MgSn2As2 (R-3m)

The starting structure is a guess, made by putting other elements into another crystal's structure, and relaxing or resizing it with learned potentials.

Structure relaxed by r2SCAN in our DFT code. Relaxed separately: the hybrid HSE06 (our DFT code), PBEsol (our DFT code) and the machine-learned potential PET-MAD-S 1.6.

Computing times, on virtual CPUs of a shared AMD EPYC server
Method | k-points | One run
r2SCAN (our DFT code) | 10×10×10 | 74 s on 1 CPU
PBEsol (our DFT code) | 10×10×10 | 38 s on 1 CPU
r2SCAN+D3(BJ) (VASP) | 10×10×10 | not given
OFR2 (VASP) | 10×10×10 | not given
HSE06 (our DFT code) | 8×8×8 | 30 s on 8 CPUs
PET-MAD-S 1.6 | n/a | under 1 s on 1 CPU
One run is the wall time to compute the 5-atom cell from scratch, at fixed geometry with those k-points, plus any analysis of its bands, orbitals and charges, which differs between methods.

HSE06 tends to make a metal's bands too wide and its moments too large, so a GGA is often nearer to measurement. The density of states is a broadened average over interpolated bands, and can be 20% or more from the value at the Fermi level itself.

The crystal is trigonal (R-3m). Its primitive cell in JSON:
{"lattice_angstrom": [[-4.0586, 0.0, 0.0], [2.0293, -3.5149, 0.0], [2.0293, 1.1716, 8.4605]], "species": ["Mg", "As", "As", "Sn", "Sn"], "fractional": [[0.0, 0.0, 0.0], [0.7936, 0.3968, 0.1904], [0.2064, 0.6032, 0.8096], [0.424, 0.212, 0.636], [0.576, 0.788, 0.364]]}

At 0 K, PBEsol finds no imaginary vibration at the zone centre.

Property | r2SCAN | HSE06 | PBEsol | PET-MAD-S 1.6
Formation energy (eV/atom) | −0.267 | −0.245 | −0.250 | −0.261
Volume per atom (Å³) | 24.14 | 24.08 | 23.61 | 24.20
Bulk modulus (GPa) | 51 | n/a | 54 | 44
Density of states at E_F (states/eV per atom) | 0.24 | 0.24 | 0.26 | n/a
Shear modulus (GPa) | 30 | n/a | 29 | 26
Debye temperature from elasticity (K) | 264 | n/a | 259 | 247
Highest phonon at Γ (cm⁻¹) | n/a | 206 | 202 | 202

It has no band gap in r2SCAN, and the states at the Fermi level are mainly Sn p and As p. It has none in HSE06 either.